Relaxed structures from a DFT study of TaCl4 adsorbed on N-terminated ε-TaN(10-11)

They can include metastable forms and reference structures, such as a clean host or a free molecule. Learned potentials proposed many of the starting structures, and made any amorphous part.

A slab (Cl4N48Ta49), relaxed in rev-vdW-DF2 with the first 56 atoms held:
101
Lattice="10.7408 0 0 0 10.4199 0 0 0 25" pbc="T T F"
N 3.712 1.023 6
N 9.083 3.628 6
N 3.712 6.233 6
N 9.083 8.838 6
Ta 5.541 0 6.553
Ta 0.17 2.605 6.553
Ta 5.541 5.21 6.553
Ta 0.17 7.815 6.553
Ta 2.224 0 6.961
N 7.594 0.559 6.961
Ta 7.594 2.605 6.961
N 2.224 3.164 6.961
Ta 2.224 5.21 6.961
N 7.594 5.769 6.961
Ta 7.594 7.815 6.961
N 2.224 8.374 6.961
Ta 9.648 0 7.369
Ta 4.277 2.605 7.369
Ta 9.648 5.21 7.369
Ta 4.277 7.815 7.369
N 0.735 1.023 7.922
N 6.106 3.628 7.922
N 0.735 6.233 7.922
N 6.106 8.838 7.922
N 5.292 1.023 8.447
N 10.662 3.628 8.447
N 5.292 6.233 8.447
N 10.662 8.838 8.447
Ta 7.12 0 9
Ta 1.75 2.605 9
Ta 7.12 5.21 9
Ta 1.75 7.815 9
Ta 3.803 0 9.408
N 9.174 0.559 9.408
Ta 9.174 2.605 9.408
N 3.803 3.164 9.408
Ta 3.803 5.21 9.408
N 9.174 5.769 9.408
Ta 9.174 7.815 9.408
N 3.803 8.374 9.408
Ta 0.486 0 9.816
Ta 5.857 2.605 9.816
Ta 0.486 5.21 9.816
Ta 5.857 7.815 9.816
N 2.315 1.023 10.369
N 7.685 3.628 10.369
N 2.315 6.233 10.369
N 7.685 8.838 10.369
N 6.872 1.023 10.894
N 1.501 3.628 10.894
N 6.872 6.233 10.894
N 1.501 8.838 10.894
Ta 8.7 0 11.447
Ta 3.33 2.605 11.447
Ta 8.7 5.21 11.447
Ta 3.33 7.815 11.447
Ta 0.028 2.579 11.848
N 5.386 3.163 11.848
N 0.009 5.758 11.844
N 0.014 0.54 11.861
Ta 5.391 5.206 11.853
Ta 0.011 7.804 11.857
N 5.385 8.374 11.864
Ta 5.393 10.414 11.857
Ta 2.065 0.004 12.264
Ta 7.446 2.596 12.263
Ta 2.065 5.207 12.262
Ta 7.434 7.811 12.292
N 3.9 1.03 12.786
N 9.288 3.608 12.787
N 3.901 6.24 12.794
N 9.257 8.833 12.796
N 8.395 0.983 13.339
N 3.056 3.621 13.329
N 8.446 6.182 13.353
N 3.037 8.824 13.39
Ta 4.977 2.618 13.921
Ta 10.373 5.178 13.904
Ta 4.917 7.826 13.9
Ta 10.341 10.396 13.93
Ta 1.465 7.789 14.245
N 1.607 0.593 14.312
Ta 1.52 2.602 14.268
N 7.031 3.186 14.314
Ta 6.88 5.189 14.266
N 1.639 5.779 14.335
Ta 6.904 0.021 14.371
N 6.971 8.37 14.354
Ta 3.668 0.118 14.634
Ta 9.101 2.621 14.595
Ta 3.729 5.234 14.584
Ta 9.067 7.749 14.681
N 5.356 1.032 15.14
N 0.011 8.779 15.138
N 0.01 3.567 15.152
N 5.378 6.214 15.285
Ta 6.64 7.407 16.33
Cl 4.067 8.715 16.326
Cl 7.194 9.789 16.944
Cl 8.947 6.894 17.052
Cl 5.936 6.587 18.408

A slab (Cl4N48Ta49), relaxed in rev-vdW-DF2 with the first 56 atoms held:
101
Lattice="10.7408 0 0 0 10.4199 0 0 0 25" pbc="T T F"
N 3.712 1.023 6
N 9.083 3.628 6
N 3.712 6.233 6
N 9.083 8.838 6
Ta 5.541 0 6.553
Ta 0.17 2.605 6.553
Ta 5.541 5.21 6.553
Ta 0.17 7.815 6.553
Ta 2.224 0 6.961
N 7.594 0.559 6.961
Ta 7.594 2.605 6.961
N 2.224 3.164 6.961
Ta 2.224 5.21 6.961
N 7.594 5.769 6.961
Ta 7.594 7.815 6.961
N 2.224 8.374 6.961
Ta 9.648 0 7.369
Ta 4.277 2.605 7.369
Ta 9.648 5.21 7.369
Ta 4.277 7.815 7.369
N 0.735 1.023 7.922
N 6.106 3.628 7.922
N 0.735 6.233 7.922
N 6.106 8.838 7.922
N 5.292 1.023 8.447
N 10.662 3.628 8.447
N 5.292 6.233 8.447
N 10.662 8.838 8.447
Ta 7.12 0 9
Ta 1.75 2.605 9
Ta 7.12 5.21 9
Ta 1.75 7.815 9
Ta 3.803 0 9.408
N 9.174 0.559 9.408
Ta 9.174 2.605 9.408
N 3.803 3.164 9.408
Ta 3.803 5.21 9.408
N 9.174 5.769 9.408
Ta 9.174 7.815 9.408
N 3.803 8.374 9.408
Ta 0.486 0 9.816
Ta 5.857 2.605 9.816
Ta 0.486 5.21 9.816
Ta 5.857 7.815 9.816
N 2.315 1.023 10.369
N 7.685 3.628 10.369
N 2.315 6.233 10.369
N 7.685 8.838 10.369
N 6.872 1.023 10.894
N 1.501 3.628 10.894
N 6.872 6.233 10.894
N 1.501 8.838 10.894
Ta 8.7 0 11.447
Ta 3.33 2.605 11.447
Ta 8.7 5.21 11.447
Ta 3.33 7.815 11.447
N 0.007 0.549 11.842
N 5.39 3.185 11.805
Ta 0.026 7.793 11.849
N 5.388 8.369 11.848
Ta 0.016 2.596 11.866
Ta 5.388 5.217 11.855
N 0.024 5.754 11.863
Ta 5.398 10.407 11.855
Ta 7.431 2.602 12.289
Ta 2.083 5.216 12.282
Ta 7.444 7.809 12.267
Ta 2.059 10.403 12.26
N 3.878 1.004 12.771
N 9.26 3.63 12.814
N 3.892 6.244 12.805
N 9.277 8.829 12.784
N 8.423 6.203 13.348
N 8.431 0.978 13.37
N 3.052 3.611 13.371
N 3.054 8.828 13.354
Ta 4.914 2.604 13.808
Ta 10.362 0 13.906
Ta 10.381 5.218 13.931
Ta 4.988 7.835 13.918
N 1.633 0.555 14.324
Ta 1.488 2.566 14.256
Ta 6.878 5.221 14.345
N 1.645 5.811 14.317
Ta 1.494 7.817 14.27
N 7.014 8.409 14.312
Ta 6.87 10.4 14.303
N 6.951 3.161 14.358
Ta 3.715 0.081 14.595
Ta 9.106 7.827 14.584
Ta 9.126 2.582 14.666
Ta 3.772 5.206 14.678
N 5.39 6.27 15.125
N 0.016 3.562 15.162
N 0 8.802 15.154
N 5.38 1.065 15.257
Ta 5.806 2.83 16.297
Cl 8.04 1.295 16.554
Cl 7.388 4.603 16.93
Cl 3.795 4.318 16.996
Cl 5.179 1.758 18.301

A slab (Cl4N48Ta49), relaxed in rev-vdW-DF2 with the first 56 atoms held:
101
Lattice="10.7408 0 0 0 10.4199 0 0 0 25" pbc="T T F"
N 3.712 1.023 6
N 9.083 3.628 6
N 3.712 6.233 6
N 9.083 8.838 6
Ta 5.541 0 6.553
Ta 0.17 2.605 6.553
Ta 5.541 5.21 6.553
Ta 0.17 7.815 6.553
Ta 2.224 0 6.961
N 7.594 0.559 6.961
Ta 7.594 2.605 6.961
N 2.224 3.164 6.961
Ta 2.224 5.21 6.961
N 7.594 5.769 6.961
Ta 7.594 7.815 6.961
N 2.224 8.374 6.961
Ta 9.648 0 7.369
Ta 4.277 2.605 7.369
Ta 9.648 5.21 7.369
Ta 4.277 7.815 7.369
N 0.735 1.023 7.922
N 6.106 3.628 7.922
N 0.735 6.233 7.922
N 6.106 8.838 7.922
N 5.292 1.023 8.447
N 10.662 3.628 8.447
N 5.292 6.233 8.447
N 10.662 8.838 8.447
Ta 7.12 0 9
Ta 1.75 2.605 9
Ta 7.12 5.21 9
Ta 1.75 7.815 9
Ta 3.803 0 9.408
N 9.174 0.559 9.408
Ta 9.174 2.605 9.408
N 3.803 3.164 9.408
Ta 3.803 5.21 9.408
N 9.174 5.769 9.408
Ta 9.174 7.815 9.408
N 3.803 8.374 9.408
Ta 0.486 0 9.816
Ta 5.857 2.605 9.816
Ta 0.486 5.21 9.816
Ta 5.857 7.815 9.816
N 2.315 1.023 10.369
N 7.685 3.628 10.369
N 2.315 6.233 10.369
N 7.685 8.838 10.369
N 6.872 1.023 10.894
N 1.501 3.628 10.894
N 6.872 6.233 10.894
N 1.501 8.838 10.894
Ta 8.7 0 11.447
Ta 3.33 2.605 11.447
Ta 8.7 5.21 11.447
Ta 3.33 7.815 11.447
N 0.012 0.568 11.825
Ta 5.393 10.411 11.846
Ta 0.017 2.599 11.851
N 5.39 3.157 11.856
Ta 5.391 5.199 11.851
N 0.014 5.767 11.857
Ta 0.016 7.812 11.866
N 5.382 8.374 11.858
Ta 7.452 2.607 12.286
Ta 2.074 5.215 12.258
Ta 7.439 7.81 12.266
Ta 2.063 10.41 12.258
N 3.908 1.015 12.789
N 9.27 3.62 12.821
N 3.904 6.232 12.786
N 9.26 8.842 12.803
N 3.054 3.612 13.33
N 3.031 8.801 13.347
N 8.386 0.983 13.356
N 8.416 6.189 13.354
Ta 10.318 0.022 13.884
Ta 5 2.61 13.937
Ta 10.379 5.199 13.919
Ta 4.967 7.835 13.924
Ta 1.526 2.582 14.244
N 1.621 0.57 14.289
N 7.009 3.209 14.316
Ta 6.848 5.21 14.268
N 1.637 5.84 14.304
Ta 1.454 7.848 14.287
N 6.98 8.364 14.285
Ta 6.93 10.372 14.434
Ta 3.711 0.048 14.601
Ta 3.717 5.252 14.592
Ta 9.054 7.808 14.643
Ta 9.113 2.553 14.701
N 5.314 1.005 15.148
N 0.062 3.572 15.106
N 5.353 6.192 15.157
N 10.722 8.907 15.258
Ta 9.479 10.029 16.593
Cl 7.058 10.069 17.002
Cl 8.999 2.081 17.12
Cl 8.938 7.628 17.126
Cl 0.627 10.321 17.918
